Relaxed surfaces of VTiMg2Rh4 (Fd-3m)

Miller indices refer to the conventional cell with roughly a = 12.2 Å. A slab's termination, or an adsorbate's site, needn't be the most stable one. Unless it was free, the lattice is the bulk crystal's, which may come from another functional.

A (210) slab (32 Mg, 64 Rh, 16 Ti and 16 V atoms), relaxed in PBEsol with the first 40 atoms held:
128
Lattice="12.1485 0 0 -6.0743 13.5825 0 0 0 25.5676" pbc="T T F"
V 0 4.075 11.425
Mg 3.036 4.076 11.425
Ti 6.074 4.075 11.425
Mg 9.112 4.073 11.426
V -3.037 10.866 11.425
Mg -0.001 10.866 11.424
Ti 3.037 10.866 11.425
Mg 6.075 10.866 11.426
Rh 1.485 2.037 12.104
Rh 4.556 2.037 12.104
Rh 7.627 2.037 12.104
Rh 10.63 2.037 12.104
Rh -1.519 8.844 12.074
Rh 1.519 8.798 12.089
Rh 4.556 8.813 12.135
Rh 7.593 8.859 12.119
V 0 0 12.783
Mg 3.036 -0.001 12.784
Ti 6.074 0 12.783
Mg 9.112 0.001 12.783
Ti -3.037 6.791 12.783
Mg 0.001 6.791 12.782
V 3.037 6.791 12.783
Mg 6.073 6.792 12.785
Rh -1.519 4.724 13.447
Rh 1.519 4.769 13.432
Rh 7.593 4.739 13.493
Rh 4.556 4.784 13.478
Rh -4.556 11.545 13.463
Rh -1.552 11.545 13.463
Rh 1.519 11.545 13.463
Rh 4.59 11.545 13.463
Mg -0.001 2.716 14.14
Ti 3.037 2.716 14.142
Mg 6.075 2.717 14.143
V 9.111 2.716 14.142
Mg -3.038 9.509 14.141
Ti 0 9.508 14.142
Mg 3.038 9.506 14.142
V 6.074 9.508 14.142
Mg 3.086 2.729 7.206
Mg 9.062 2.688 7.198
Ti -0.005 2.423 7.592
V 6.081 2.426 7.706
Rh 1.569 0.681 8.135
Mg -2.998 12.004 8.134
Rh 4.573 0.658 8.155
Rh 7.599 0.659 8.189
Rh 10.559 0.684 8.168
Rh 4.465 7.448 8.208
Rh 7.611 7.52 8.203
Mg 2.996 11.982 8.158
Mg 0.009 5.425 8.339
Mg 6.065 5.409 8.293
Rh 1.54 7.502 8.262
Rh -1.46 7.587 8.253
V 3.038 5.647 8.846
Ti 9.112 5.643 8.763
Ti 6.078 12.212 8.805
V -0.008 12.227 8.896
Rh 1.509 3.469 9.347
Rh 4.554 3.466 9.333
Rh -1.516 3.432 9.363
Rh 7.603 3.428 9.35
Rh 1.428 10.231 9.412
Rh 4.579 10.255 9.415
Rh -4.526 10.279 9.455
Rh -1.493 10.263 9.454
Ti 3.033 1.37 10.009
V 9.11 1.373 9.986
V 0.001 8.216 9.959
Ti 6.075 8.205 9.97
Mg 0 1.35 10.139
Mg -3.039 8.23 10.106
Mg 3.041 8.248 10.115
Mg 6.074 1.348 10.165
Rh -1.451 6.085 10.714
Rh 1.48 6.088 10.737
Rh 4.558 6.105 10.742
Rh 7.56 6.098 10.718
Rh -1.587 12.862 10.7
Rh 1.584 12.894 10.683
Rh 4.517 12.918 10.734
Rh -4.518 12.881 10.753
Rh 1.538 0.666 14.821
Rh 10.595 0.714 14.818
Rh 1.508 7.476 14.843
Rh 4.606 7.471 14.843
Rh 4.519 0.68 14.855
Rh 7.647 0.729 14.856
Rh -1.467 7.497 14.859
Rh 7.492 7.495 14.858
Mg 3.037 5.421 15.424
Mg 9.109 5.464 15.408
Mg 0.011 12.13 15.455
Mg 6.065 12.14 15.46
Ti 0 5.423 15.562
V 6.075 5.416 15.579
V -3.035 12.154 15.607
Ti 3.04 12.173 15.599
Rh 4.549 10.074 16.116
Rh 7.588 10.126 16.1
Rh -1.568 10.161 16.146
Rh 4.601 3.343 16.232
Rh 7.602 3.34 16.187
Rh 10.586 3.341 16.203
Rh 1.576 10.105 16.163
Rh 1.514 3.343 16.254
V 6.089 1.138 16.735
V 3.044 8.126 16.668
Ti -0.015 1.157 16.79
Ti -3.047 8.184 16.769
Mg 3.057 1.367 17.206
Mg 9.091 1.385 17.303
Rh -4.501 12.796 17.302
Rh -1.493 12.866 17.315
Rh -1.514 6.124 17.419
Rh 1.524 6.136 17.427
Rh 4.595 6.115 17.393
Rh 7.53 6.108 17.385
Mg 0.014 8.374 17.394
Mg 6.054 8.382 17.44
Rh 1.435 12.917 17.368
Rh 4.576 12.867 17.355
V 9.082 4.361 17.846
Ti 3.051 4.378 17.994
Mg 6.124 4.04 18.358
Mg -0.052 4.116 18.366

A (211) slab (40 Mg, 80 Rh, 20 Ti and 20 V atoms), relaxed in PBEsol with the first 64 atoms held:
160
Lattice="8.5903 0 0 0 21.0418 0 0 0 25.9006" pbc="T T F"
Rh 4.319 0.857 11.084
Rh 8.566 0.857 11.084
Ti 0 3.507 11.097
Ti 4.295 3.507 11.097
Rh 0.024 6.157 11.111
Rh 4.271 6.157 11.111
Mg 0.001 8.767 11.098
Mg 4.294 8.767 11.098
Rh 0.024 11.417 11.111
Rh 4.271 11.417 11.111
V 0 14.028 11.097
V 4.295 14.028 11.097
Rh 4.319 16.639 11.084
Rh 8.566 16.639 11.084
Mg 4.296 19.289 11.097
Mg 8.589 19.289 11.097
Ti 2.148 0 12.337
V 6.443 0 12.337
Rh 2.148 2.63 12.337
Mg 2.148 5.262 12.337
Mg 6.443 5.261 12.339
Rh 2.148 7.891 12.337
V 2.148 10.521 12.337
Ti 6.443 10.521 12.337
Rh 2.148 13.151 12.337
Rh 6.443 13.171 12.31
Mg 2.148 15.78 12.337
Mg 6.443 15.781 12.336
Rh 2.148 18.412 12.337
Rh 6.443 18.431 12.31
Rh 6.443 2.611 12.365
Rh 6.443 7.871 12.365
Mg 4.296 1.753 13.578
Mg 8.589 1.753 13.578
Rh 4.319 4.403 13.591
Rh 8.566 4.403 13.591
V 0 7.014 13.577
V 4.295 7.014 13.577
Rh 0.024 9.625 13.563
Rh 4.271 9.625 13.563
Mg 0.001 12.275 13.576
Mg 4.294 12.275 13.576
Rh 0.024 14.885 13.563
Rh 4.271 14.885 13.563
Ti 0 17.535 13.577
Ti 4.295 17.535 13.577
Rh 4.319 20.185 13.591
Rh 8.566 20.185 13.591
Rh 2.148 0.857 14.845
Rh 6.443 0.877 14.817
Ti 2.148 3.507 14.817
V 6.443 3.507 14.817
Rh 6.443 6.137 14.817
Rh 2.148 6.157 14.789
Mg 2.148 8.767 14.816
Mg 6.443 8.766 14.817
Rh 2.148 11.417 14.789
Rh 6.443 11.398 14.817
V 2.148 14.028 14.817
Ti 6.443 14.028 14.817
Rh 2.148 16.639 14.845
Rh 6.443 16.658 14.817
Mg 2.148 19.289 14.819
Mg 6.443 19.29 14.817
Mg 2.148 8.895 7.063
Mg 6.443 8.913 7.075
Mg 2.148 19.448 7.083
Mg 6.443 19.439 7.073
Ti 6.443 3.564 7.547
Rh 6.443 11.567 7.545
Rh 6.443 0.924 7.646
Rh 2.148 0.97 7.617
Rh 2.148 6.328 7.606
Rh 6.443 6.313 7.571
Rh 2.148 11.5 7.564
Ti 2.148 14.108 7.576
Rh 2.148 16.858 7.585
Rh 6.443 16.878 7.624
V 2.148 3.603 7.703
V 6.443 14.168 7.76
Mg 4.299 5.334 8.471
Mg 8.586 5.334 8.471
Mg 0.006 15.887 8.481
Mg 4.289 15.887 8.481
V 0.011 0.04 8.565
V 4.284 0.04 8.565
Rh 0.011 2.664 8.551
Rh 4.284 2.664 8.551
Rh 0.015 8.036 8.585
Rh 4.28 8.036 8.585
Ti 4.302 10.574 8.564
Ti 8.584 10.574 8.564
Rh 4.299 13.241 8.602
Rh 8.587 13.241 8.602
Rh 4.312 18.624 8.592
Rh 8.573 18.624 8.592
V 2.148 7.095 9.723
V 6.443 17.615 9.742
Rh 6.443 4.392 9.842
Ti 6.443 7.085 9.771
Rh 2.148 9.633 9.849
Rh 6.443 9.664 9.811
Ti 2.148 17.613 9.779
Rh 2.148 20.194 9.828
Mg 2.148 1.772 9.931
Mg 6.443 1.777 9.933
Rh 2.148 4.427 9.866
Mg 2.148 12.286 9.916
Mg 6.443 12.284 9.916
Rh 2.148 14.899 9.883
Rh 6.443 14.934 9.916
Rh 6.443 20.167 9.868
Rh 4.324 2.602 16.042
Rh 8.562 2.602 16.042
Mg 0.005 5.246 15.998
Mg 4.29 5.246 15.998
Rh 0.034 13.14 16.033
Rh 4.261 13.14 16.033
Mg 4.299 15.769 15.991
Mg 8.587 15.769 15.991
Rh 0.003 7.864 16.061
Rh 4.292 7.864 16.061
Ti 0.01 10.445 16.148
Ti 4.285 10.445 16.148
Rh 0 18.425 16.096
Rh 4.296 18.425 16.096
V 4.304 20.96 16.157
V 8.582 20.96 16.157
Rh 2.148 4.339 17.348
Rh 6.443 4.316 17.289
V 6.443 7.002 17.319
Rh 6.443 9.47 17.332
Rh 2.148 14.817 17.325
V 2.148 17.511 17.344
Rh 2.148 19.977 17.3
Rh 6.443 20 17.319
Mg 2.148 1.671 17.418
Mg 6.443 1.653 17.432
Ti 2.148 6.967 17.355
Rh 2.148 9.487 17.356
Mg 6.443 12.208 17.429
Rh 6.443 14.852 17.39
Ti 6.443 17.486 17.373
Mg 2.148 12.183 17.466
V 0.004 13.924 18.219
V 4.292 13.924 18.219
Rh 0.009 0.626 18.277
Rh 4.286 0.626 18.277
Ti 4.305 3.439 18.322
Ti 8.581 3.439 18.322
Rh 4.437 6.08 18.322
Rh 8.448 6.08 18.322
Rh 4.311 11.278 18.348
Rh 8.575 11.278 18.348
Rh 0.136 16.545 18.318
Rh 4.159 16.545 18.318
Mg 4.329 8.67 18.839
Mg 8.557 8.67 18.839
Mg 0.037 19.116 18.852
Mg 4.258 19.116 18.852

A (210) slab (32 Mg, 64 Rh, 16 Ti and 16 V atoms), relaxed in PBEsol with the first 48 atoms held:
128
Lattice="12.1485 0 0 -6.0743 13.5825 0 0 0 24.9184" pbc="T T F"
Mg -0.001 2.716 10.775
Ti 3.037 2.716 10.776
Mg 6.075 2.717 10.777
V 9.111 2.716 10.776
Mg -3.038 9.509 10.776
Ti 0 9.508 10.776
Mg 3.038 9.506 10.776
V 6.074 9.508 10.776
Rh 1.519 0.649 11.44
Rh 10.63 0.694 11.425
Rh 4.556 0.664 11.485
Rh 7.593 0.709 11.47
Rh -1.519 7.47 11.455
Rh 1.552 7.47 11.455
Rh 4.556 7.47 11.455
Rh 7.559 7.47 11.455
Ti 0 5.433 12.134
Mg 3.038 5.434 12.134
V 6.074 5.433 12.134
Mg 9.11 5.432 12.135
V -3.037 12.224 12.134
Mg -0.001 12.225 12.135
Ti 3.037 12.224 12.134
Mg 6.075 12.224 12.133
Rh 1.519 3.396 12.813
Rh 4.59 3.396 12.813
Rh 7.593 3.396 12.813
Rh 10.596 3.396 12.813
Rh -4.556 10.202 12.783
Rh -1.519 10.217 12.828
Rh 1.519 10.172 12.844
Rh 4.556 10.157 12.798
Ti 0 1.358 13.492
Mg 3.038 1.357 13.493
V 6.074 1.358 13.492
Mg 9.11 1.359 13.492
Ti -3.037 8.149 13.492
Mg 0.001 8.15 13.494
V 3.037 8.149 13.492
Mg 6.073 8.149 13.491
Rh 4.556 6.127 14.141
Rh -1.519 6.097 14.202
Rh 1.519 6.142 14.187
Rh 7.593 6.082 14.156
Rh -4.522 12.903 14.172
Rh -1.519 12.903 14.172
Rh 1.485 12.903 14.172
Rh 4.556 12.903 14.172
Mg 2.994 3.87 7.623
Mg 9.15 3.871 7.59
Rh -1.461 5.976 7.579
Rh 1.504 6.021 7.62
Rh 7.629 6.031 7.598
Rh 4.436 6.113 7.649
Mg -0.009 10.649 7.622
Mg 6.088 10.675 7.597
Rh -1.568 12.748 7.584
Rh -4.543 12.806 7.629
Rh 1.483 12.83 7.587
Rh 4.67 12.92 7.64
Ti 6.091 4.139 8.189
Ti 3.04 10.934 8.18
V -0.016 4.172 8.263
V -3.048 10.965 8.273
Rh 1.417 2.082 8.78
Rh 4.585 2.12 8.782
Rh 7.614 2.129 8.827
Rh 10.668 2.107 8.826
Rh -1.589 8.913 8.776
Rh 1.588 8.857 8.784
Rh 4.551 8.893 8.834
Rh 7.604 8.938 8.824
Ti 6.073 0.041 9.316
V 0.005 0.055 9.315
Ti -3.038 6.826 9.32
V 3.031 6.852 9.311
Mg 3.045 0.107 9.417
Mg 9.107 0.072 9.415
Mg -0.009 6.89 9.423
Mg 6.081 6.873 9.411
Rh -1.579 4.724 10.089
Rh 7.622 4.744 10.126
Rh 1.569 4.762 10.075
Rh 4.537 4.783 10.111
Rh 1.481 11.539 10.087
Rh 4.63 11.534 10.084
Rh -4.597 11.551 10.111
Rh -1.516 11.556 10.115
Mg 0.007 4.033 14.751
Mg 6.069 4.035 14.774
Mg -3.04 10.816 14.769
Mg 3.039 10.833 14.756
Ti 3.04 4.047 14.885
V 9.11 4.045 14.896
V -0.004 10.831 14.893
Ti 6.077 10.84 14.89
Rh 7.591 1.976 15.547
Rh 1.523 8.743 15.539
Rh 1.531 1.94 15.588
Rh 4.557 1.937 15.57
Rh 10.615 1.983 15.564
Rh 4.527 8.744 15.555
Rh -1.476 8.753 15.58
Rh 7.579 8.754 15.6
V 0.008 6.65 16.093
Ti 6.069 6.652 16.149
V -3.031 13.437 16.083
Ti 3.029 13.455 16.154
Mg 6.061 0.005 16.583
Mg -3.016 6.801 16.581
Mg 0.008 0.023 16.661
Rh 7.633 4.646 16.748
Rh -1.504 4.676 16.719
Mg 3.014 6.812 16.67
Rh 1.476 11.432 16.727
Rh -1.502 11.451 16.739
Rh 1.494 4.68 16.763
Rh 4.522 4.65 16.788
Rh -4.53 11.482 16.777
Rh 4.544 11.459 16.766
V -0.005 2.914 17.24
V 3.013 9.691 17.226
Ti 6.081 2.91 17.351
Ti -3.025 9.716 17.366
Mg 2.988 2.642 17.734
Mg 9.164 2.703 17.745
Mg 0.044 9.419 17.729
Mg 6.029 9.504 17.741

A (511) slab (40 Mg, 80 Rh, 20 Ti and 20 V atoms), relaxed in PBEsol with the first 60 atoms held:
160
Lattice="8.5903 0 0 -4.2951 22.3182 0 0 0 26.4225" pbc="T T F"
Mg 2.148 20.253 11.149
Mg -0.001 9.092 11.15
Mg 4.296 9.092 11.15
Mg -2.148 20.253 11.15
Rh 2.148 4.546 11.441
Rh 6.443 4.556 11.409
Rh -0.024 15.682 11.435
Rh 4.319 15.682 11.435
V 0 0 11.734
V 4.295 0 11.734
V -2.148 11.159 11.734
Ti 2.148 11.159 11.734
Rh -0.024 6.636 12.032
Rh 4.319 6.636 12.032
Rh 2.148 17.772 12.026
Rh -2.148 17.763 12.059
Mg 2.148 2.065 12.319
Mg 6.443 2.065 12.317
Mg -0.001 13.226 12.317
Mg 4.296 13.226 12.317
Rh 2.148 8.67 12.643
Rh 6.443 8.679 12.61
Rh -0.024 19.861 12.617
Rh 4.319 19.861 12.617
Ti 0 4.133 12.903
Ti 4.295 4.133 12.903
V -2.148 15.292 12.903
Ti 2.148 15.292 12.903
Rh -0.024 10.723 13.188
Rh 4.319 10.723 13.188
Rh -2.148 21.905 13.195
Rh 2.148 21.914 13.162
Mg 2.148 6.201 13.488
Mg 6.443 6.201 13.487
Mg -0.001 17.358 13.488
Mg 4.296 17.358 13.488
Rh -2.148 12.822 13.747
Rh 0.024 1.63 13.773
Rh 4.271 1.63 13.773
Rh 2.148 12.812 13.779
V 0 8.266 14.072
V 4.295 8.266 14.072
V -2.148 19.425 14.072
Ti 2.148 19.425 14.072
Rh 2.148 3.71 14.397
Rh 6.443 3.72 14.364
Rh -0.024 14.902 14.37
Rh 4.319 14.902 14.37
Mg 2.148 10.331 14.657
Mg 6.443 10.332 14.655
Mg -0.001 21.492 14.655
Mg 4.296 21.492 14.655
Rh -2.148 16.945 14.948
Rh 0.024 5.809 14.955
Rh 4.271 5.809 14.955
Rh 2.148 16.936 14.981
V 2.148 1.24 15.241
Ti 6.443 1.24 15.241
Ti 0 12.399 15.241
Ti 4.295 12.399 15.241
Mg 2.087 7.815 7.447
Mg 6.503 7.85 7.423
Mg 4.314 19.055 7.439
Mg -0.028 18.99 7.451
Rh 2.15 1.395 7.618
Rh 0.011 12.806 7.638
Rh -0.228 3.369 8.146
Rh 4.514 3.377 8.153
Rh -2.358 14.54 8.152
Rh 2.35 14.548 8.154
Ti -2.143 21.319 8.349
Mg 4.553 0.828 8.426
Mg 8.336 0.825 8.423
Ti 4.314 9.783 8.446
Ti -0.003 10.133 8.362
Mg -2.312 12.023 8.528
Mg 2.329 12.026 8.537
Rh 2.172 5.457 8.633
Rh 6.423 5.55 8.641
Rh 0.036 16.539 8.645
Rh 4.265 16.686 8.618
V 2.148 20.888 8.562
Rh 4.305 7.513 9.005
Rh -0.02 7.621 9.043
Rh 2.126 18.633 8.994
Rh -2.141 18.789 9.019
V 4.296 14.135 9.325
Ti 2.144 2.968 9.357
V 6.444 2.963 9.355
V -0.019 14.178 9.367
Rh 2.135 9.563 9.607
Rh -0.002 20.75 9.649
Rh 4.3 20.758 9.649
Rh 6.456 9.544 9.662
Mg -2.152 16.234 9.95
Mg 4.291 5.02 10.002
Mg 0.006 5.06 9.955
Mg 2.156 16.166 10.017
Rh 2.149 0.443 10.289
Rh 6.445 0.413 10.268
Rh -0.038 11.618 10.252
Rh 4.327 11.584 10.265
V 6.465 6.982 10.412
Ti 4.319 18.176 10.447
Ti 2.128 7.024 10.461
Ti -0.031 18.19 10.456
Rh -0.015 2.417 10.831
Rh 4.311 2.405 10.835
Rh -2.14 13.623 10.849
Rh 2.134 13.615 10.829
Rh 6.49 7.847 15.524
Rh 2.092 7.867 15.498
Rh -0.062 19 15.538
Rh 4.355 19.003 15.536
Mg -0.001 3.311 15.786
Mg 4.299 3.318 15.792
Mg -2.154 14.451 15.797
Mg 2.15 14.471 15.793
Rh 4.297 9.918 16.134
Rh 0.008 9.875 16.163
Rh -2.149 21.075 16.161
Rh 2.146 21.087 16.167
V 2.122 5.394 16.485
Ti 6.477 5.352 16.495
V -0.024 16.529 16.467
V 4.319 16.524 16.464
Rh 4.273 0.81 16.748
Rh 0.019 0.805 16.75
Rh 2.154 11.938 16.752
Rh -2.15 11.952 16.795
Mg 4.248 7.299 16.932
Mg 2.154 18.437 16.985
Rh 2.142 2.869 17.305
Mg 0.046 7.461 17.311
Rh -0.015 14.042 17.338
Mg -2.155 18.593 17.266
Rh 6.453 2.815 17.369
V 2.268 9.326 17.429
Rh 4.299 14.02 17.355
Ti 0.115 20.508 17.542
Ti 4.173 20.509 17.541
Ti 6.307 9.318 17.555
Rh 0.001 4.809 17.91
Rh 4.328 4.762 17.938
Rh 2.142 15.879 17.942
Rh -2.15 15.958 17.884
Mg 2.146 0.345 18.338
Rh 6.327 6.839 18.318
Mg 0.042 11.451 18.309
Rh 0.072 17.674 18.336
V 0.023 2.584 18.448
Rh 2.243 6.463 18.38
V 2.131 13.711 18.447
Rh 4.221 17.628 18.35
Mg 6.442 0.357 18.493
V 4.272 2.585 18.458
Mg 4.242 11.49 18.453
Ti -2.141 13.801 18.611
Rh 4.09 8.879 18.794
Rh 2.138 20.059 18.833

A (511) slab (40 Mg, 80 Rh, 20 Ti and 20 V atoms), relaxed in PBEsol with the first 60 atoms held:
160
Lattice="8.5903 0 0 -4.2951 22.3182 0 0 0 26.3899" pbc="T T F"
Mg -0.001 0.826 11.144
Mg 4.296 0.826 11.144
Mg -2.148 11.987 11.144
Mg 2.148 11.987 11.142
Rh -0.024 7.416 11.428
Rh 4.319 7.416 11.428
Rh -2.148 18.599 11.435
Rh 2.148 18.608 11.402
Ti 2.148 2.893 11.727
V 6.443 2.893 11.727
V 0 14.052 11.727
V 4.295 14.052 11.727
Rh 2.148 9.506 12.019
Rh 0.024 20.688 12.026
Rh 4.271 20.688 12.026
Rh 6.443 9.497 12.052
Mg -0.001 4.96 12.311
Mg 4.296 4.96 12.311
Mg -2.148 16.117 12.312
Mg 2.148 16.118 12.31
Rh 2.148 0.404 12.637
Rh 6.443 0.413 12.604
Rh -0.024 11.595 12.61
Rh 4.319 11.595 12.61
Ti 2.148 7.026 12.896
V 6.443 7.026 12.896
Ti 0 18.185 12.896
Ti 4.295 18.185 12.896
Rh -0.024 2.457 13.182
Rh 4.319 2.457 13.182
Rh -2.148 13.639 13.188
Rh 2.148 13.648 13.156
Mg -0.001 9.092 13.482
Mg 4.296 9.092 13.482
Mg -2.148 20.253 13.482
Mg 2.148 20.253 13.48
Rh 6.443 4.556 13.74
Rh 2.148 4.546 13.773
Rh -0.024 15.682 13.766
Rh 4.319 15.682 13.766
V 0 0 14.065
V 4.295 0 14.065
V -2.148 11.159 14.065
Ti 2.148 11.159 14.065
Rh -0.024 6.636 14.364
Rh 4.319 6.636 14.364
Rh -2.148 17.763 14.39
Rh 2.148 17.772 14.357
Mg 6.443 2.065 14.648
Mg -0.001 13.226 14.649
Mg 4.296 13.226 14.649
Mg 2.148 2.065 14.65
Rh 6.443 8.679 14.942
Rh -0.024 19.861 14.948
Rh 4.319 19.861 14.948
Rh 2.148 8.67 14.975
Ti 0 4.133 15.234
Ti 4.295 4.133 15.234
V -2.148 15.292 15.234
Ti 2.148 15.292 15.234
Mg 0.095 10.695 7.444
Mg 4.192 10.765 7.431
Mg -2.208 21.866 7.437
Mg 2.211 21.913 7.418
Rh 0.017 4.545 7.626
Rh 2.144 15.198 7.611
Rh 2.366 6.273 8.137
Rh 0.226 17.413 8.137
Rh 4.065 17.404 8.131
Rh 6.25 6.284 8.155
Ti 4.313 1.52 8.439
Ti 0 1.871 8.356
Ti -2.144 12.649 8.442
V 2.143 13.045 8.411
Mg 2.328 3.759 8.537
Mg 6.28 3.76 8.512
Mg -0.201 14.897 8.515
Mg 4.492 14.892 8.512
Rh -0.03 8.255 8.635
Rh 4.322 8.406 8.61
Rh -2.124 19.494 8.603
Rh 2.125 19.619 8.653
Rh 6.459 10.384 8.964
Rh 2.138 10.514 9.04
Rh 0.008 21.569 8.998
Rh 4.28 21.677 9.038
V 4.299 5.865 9.319
Ti -2.153 17.076 9.329
V -0.003 5.904 9.363
V 2.149 17.022 9.368
Rh 2.136 1.295 9.602
Rh 0.019 12.466 9.633
Rh 4.275 12.47 9.633
Rh 6.457 1.283 9.656
Mg 2.152 7.958 9.944
Mg 4.301 19.118 9.94
Mg 6.436 7.915 10.007
Mg -0.006 19.077 9.988
Rh -0.033 3.351 10.245
Rh 4.327 3.318 10.257
Rh -2.15 14.454 10.278
Rh 2.148 14.517 10.299
Ti 0.018 9.918 10.45
Ti 4.282 9.903 10.441
V 2.171 21.052 10.417
Ti -2.167 21.079 10.455
Rh 6.452 5.333 10.847
Rh 2.137 5.372 10.818
Rh -0.002 16.473 10.83
Rh 4.296 16.486 10.825
Rh 0.016 10.734 15.528
Rh 4.275 10.736 15.529
Rh -2.204 21.919 15.492
Rh 2.192 21.9 15.516
Mg 2.149 6.203 15.78
Mg 6.437 6.187 15.794
Mg -0.007 17.371 15.787
Mg 4.304 17.364 15.781
Rh 4.297 1.651 16.126
Rh -2.148 12.835 16.133
Rh 0.008 1.609 16.157
Rh 2.147 12.799 16.191
V 0.026 8.262 16.461
V 4.268 8.257 16.459
V -2.172 19.438 16.481
Ti 2.183 19.416 16.484
Rh 2.154 3.674 16.744
Rh -0.037 14.863 16.745
Rh 4.331 14.858 16.747
Rh 6.44 3.686 16.79
Mg -0.057 21.347 16.932
Mg 6.436 10.172 16.961
Rh 0.002 5.777 17.329
Rh 4.282 5.755 17.345
Mg 2.149 10.325 17.257
Rh -2.153 16.877 17.315
Rh 2.159 16.904 17.344
Mg 4.348 21.511 17.307
V 2.27 1.062 17.419
Ti 6.308 1.051 17.549
Ti -0.133 12.249 17.528
Ti 4.428 12.252 17.529
Rh 6.439 7.634 17.901
Rh 2.144 7.675 17.905
Rh 0.031 18.81 17.936
Rh 4.301 18.857 17.906
Mg 0.049 3.186 18.303
Rh -0.073 9.409 18.329
Rh 4.359 9.379 18.337
Mg 2.146 14.397 18.329
Rh 2.031 20.904 18.311
Mg 4.232 3.225 18.446
V 2.13 5.467 18.43
V 4.296 16.634 18.443
Rh -2.055 20.479 18.388
Mg -2.149 14.408 18.501
V -0.004 16.633 18.452
Ti 6.448 5.515 18.615
Rh 4.088 0.614 18.788
Rh -2.146 11.781 18.821

A (511) slab (40 Mg, 80 Rh, 20 Ti and 20 V atoms), relaxed in PBEsol with the first 56 atoms held:
160
Lattice="8.5903 0 0 -4.2951 22.3182 0 0 0 26.0977" pbc="T T F"
Mg 2.148 20.253 11.149
Mg -0.001 9.092 11.15
Mg 4.296 9.092 11.15
Mg -2.148 20.253 11.15
Rh 2.148 4.546 11.441
Rh 6.443 4.556 11.409
Rh -0.024 15.682 11.435
Rh 4.319 15.682 11.435
V 0 0 11.734
V 4.295 0 11.734
V -2.148 11.159 11.734
Ti 2.148 11.159 11.734
Rh -0.024 6.636 12.032
Rh 4.319 6.636 12.032
Rh 2.148 17.772 12.026
Rh -2.148 17.763 12.059
Mg 2.148 2.065 12.319
Mg 6.443 2.065 12.317
Mg -0.001 13.226 12.317
Mg 4.296 13.226 12.317
Rh 2.148 8.67 12.643
Rh 6.443 8.679 12.61
Rh -0.024 19.861 12.617
Rh 4.319 19.861 12.617
Ti 0 4.133 12.903
Ti 4.295 4.133 12.903
V -2.148 15.292 12.903
Ti 2.148 15.292 12.903
Rh -0.024 10.723 13.188
Rh 4.319 10.723 13.188
Rh -2.148 21.905 13.195
Rh 2.148 21.914 13.162
Mg 2.148 6.201 13.488
Mg 6.443 6.201 13.487
Mg -0.001 17.358 13.488
Mg 4.296 17.358 13.488
Rh -2.148 12.822 13.747
Rh 0.024 1.63 13.773
Rh 4.271 1.63 13.773
Rh 2.148 12.812 13.779
V 0 8.266 14.072
V 4.295 8.266 14.072
V -2.148 19.425 14.072
Ti 2.148 19.425 14.072
Rh 2.148 3.71 14.397
Rh 6.443 3.72 14.364
Rh -0.024 14.902 14.37
Rh 4.319 14.902 14.37
Mg 2.148 10.331 14.657
Mg 6.443 10.332 14.655
Mg -0.001 21.492 14.655
Mg 4.296 21.492 14.655
Rh -2.148 16.945 14.948
Rh 0.024 5.809 14.955
Rh 4.271 5.809 14.955
Rh 2.148 16.936 14.981
Mg 6.443 7.844 7.445
Rh 6.443 1.026 7.541
Rh 2.148 1.593 7.528
Mg 2.148 7.809 7.464
Mg 0.041 18.977 7.471
Mg 4.254 18.977 7.471
Rh 0.001 12.685 7.572
Rh 4.295 12.685 7.572
Rh -0.243 3.295 8.102
Rh 4.538 3.295 8.102
Rh -2.148 14.483 8.146
Rh 2.148 14.481 8.14
Ti -0.008 10.037 8.366
Ti 4.303 10.037 8.366
Ti -2.148 21.172 8.379
V 2.148 21.225 8.412
Rh 2.148 5.423 8.598
Rh 6.443 5.507 8.631
Rh -0.004 16.522 8.613
Rh 4.299 16.522 8.613
Mg 0.034 0.807 8.69
Mg 4.261 0.807 8.69
Mg -2.148 11.968 8.681
Mg 2.148 11.972 8.688
Rh -0.021 7.584 9.032
Rh 4.316 7.584 9.032
Rh -2.148 18.74 9.008
Rh 2.148 18.739 9.038
V 6.443 2.939 9.324
Ti 2.148 2.976 9.34
V -0.005 14.142 9.326
V 4.3 14.142 9.326
Rh 2.148 9.527 9.613
Rh 0.013 20.701 9.639
Rh 4.282 20.701 9.639
Rh 6.443 9.515 9.667
Mg 0.005 5.034 9.94
Mg 4.29 5.034 9.94
Mg -2.148 16.208 9.965
Mg 2.148 16.205 9.957
Rh 2.148 0.414 10.304
Rh 6.443 0.443 10.326
Rh -0.029 11.596 10.283
Rh 4.324 11.596 10.283
Ti 2.148 7.008 10.445
V 6.443 6.972 10.399
Ti -0.001 18.167 10.444
Ti 4.296 18.167 10.444
Rh 2.148 13.644 10.846
Rh -0.015 2.449 10.863
Rh 4.31 2.449 10.863
Rh -2.148 13.63 10.877
V 2.148 1.223 15.296
Ti 6.443 1.203 15.303
Ti -0.026 12.388 15.306
Ti 4.321 12.388 15.306
Rh 2.148 7.833 15.522
Rh 6.443 7.822 15.536
Rh -0.025 18.985 15.543
Rh 4.321 18.985 15.543
Mg 0.008 3.28 15.786
Mg 4.287 3.28 15.786
Mg -2.148 14.441 15.81
Mg 2.148 14.469 15.798
Rh -0.009 9.836 16.166
Rh 4.304 9.836 16.166
Rh -2.148 21.019 16.17
Rh 2.148 20.999 16.211
V 2.148 5.35 16.432
Ti 6.443 5.347 16.429
V -0.001 16.533 16.448
V 4.297 16.533 16.448
Rh 0.026 0.752 16.762
Rh 4.269 0.752 16.762
Rh -2.148 11.9 16.817
Rh 2.148 11.943 16.754
V 2.148 9.496 17.251
Mg -2.148 18.463 17.28
Mg 2.148 18.469 17.282
Rh 2.148 2.806 17.351
Rh 6.443 2.784 17.358
Mg 0.2 7.367 17.37
Mg 4.095 7.367 17.37
Rh 0.003 13.999 17.373
Rh 4.292 13.999 17.373
Ti -0.016 20.444 17.429
Ti 4.311 20.444 17.429
Ti 6.443 9.178 17.496
Rh -0.099 4.702 17.908
Rh 4.394 4.702 17.908
Rh -2.148 15.833 17.94
Rh 2.148 15.82 17.97
Rh 6.443 6.764 18.281
Mg 2.148 0.311 18.382
Mg 6.443 0.299 18.378
Mg 0.033 11.433 18.354
Mg 4.262 11.433 18.354
Rh 0.008 17.355 18.437
Rh 4.288 17.355 18.437
V -0.001 2.54 18.471
V 4.296 2.54 18.471
Rh 2.148 5.871 18.52
V 2.148 13.683 18.499
Ti -2.148 13.735 18.651
